Relaxed point defects in Ga2Cu2Li4Se5S3Cs4 (P2)

Each is one defect in a periodic cell, named by the atoms that it adds and removes. Nearby atoms may have rearranged, and its site needn't be the most stable one. Unless it was free, the lattice is the bulk crystal's, which may come from another functional.

One Ga vacancy (Cs16Cu8Ga7Li16S12Se20, net moment 3 μB), relaxed in r2SCAN:
79
Lattice="11.8304 0 0.0117 23.6607 -11.8342 0.0233 17.7308 0 -14.3462" pbc="T T T"
Li 38.456 -8.884 -14.288
Li 32.436 -5.928 -14.316
Li 32.446 -2.98 -14.319
Cu 50.453 -11.784 -14.247
S 48.743 -10.511 -13.064
S 40.069 -7.334 -13.066
S 30.869 -4.507 -13.07
Se 42.819 -10.379 -13.042
Se 34.062 -7.341 -12.953
Se 36.907 -4.529 -12.959
Se 22.193 -1.355 -12.971
Se 28.138 -1.439 -13.032
Cs 39.941 -10.333 -10.841
Cs 30.992 -7.425 -10.768
Cs 25.137 -1.503 -10.752
Cs 19.173 -1.447 -10.848
Cs 33.998 -10.314 -10.741
Cs 37.027 -7.421 -10.697
Cs 28.081 -4.457 -10.747
Cs 22.162 -4.408 -10.747
Se 16.184 -1.412 -8.556
Se 22.132 -1.36 -8.552
Se 37.043 -10.401 -8.52
Se 33.953 -7.341 -8.515
Se 31.092 -4.51 -8.521
S 42.948 -10.483 -8.425
S 27.955 -7.313 -8.442
S 25.285 -4.53 -8.437
Cu 41.409 -11.785 -7.206
Li 29.517 -8.912 -7.241
Cu 26.611 -8.801 -7.156
Li 23.733 -5.925 -7.161
Ga 26.611 -5.926 -7.156
Li 23.744 -2.954 -7.203
Cu 26.611 -3.016 -7.156
Li 20.696 -2.93 -7.161
Ga 32.526 -11.8 -7.15
Cu 35.474 -11.785 -7.082
Ga 38.441 -11.827 -7.144
Li 32.526 -8.942 -7.15
Li 35.535 -8.912 -7.059
Li 29.489 -5.925 -7.15
Ga 32.526 -5.924 -7.15
Li 17.648 -2.954 -7.12
S 33.934 -10.483 -5.863
S 25.267 -7.313 -5.869
S 27.937 -4.53 -5.874
Se 28.01 -10.401 -5.779
Se 31.1 -7.341 -5.784
Se 22.13 -4.51 -5.79
Se 13.377 -1.412 -5.778
Se 19.259 -1.36 -5.771
Cs 31.054 -10.314 -3.558
Cs 28.025 -7.421 -3.603
Cs 25.141 -4.457 -3.564
Cs 19.23 -4.408 -3.576
Cs 16.255 -1.503 -3.571
Cs 25.111 -10.333 -3.458
Cs 22.23 -7.425 -3.543
Cs 10.388 -1.447 -3.487
Se 19.16 -7.341 -1.358
Se 16.315 -4.529 -1.352
Se 7.368 -1.355 -1.363
Se 13.253 -1.439 -1.29
S 28.14 -10.511 -1.224
Se 34.064 -10.379 -1.246
S 24.984 -7.334 -1.234
S 22.353 -4.507 -1.241
Cu 26.43 -11.784 -0.041
Ga 29.576 -11.812 0.029
Cu 23.661 -9.001 0.023
Li 29.576 -8.951 0.029
Li 26.596 -8.884 -0.012
Ga 11.83 -5.917 0.012
Ga 17.746 -5.935 0.017
Li 20.786 -5.928 0.005
Li 8.945 -2.98 -0.004
Li 5.915 -2.944 0.006
Cu 11.83 -2.818 0.012
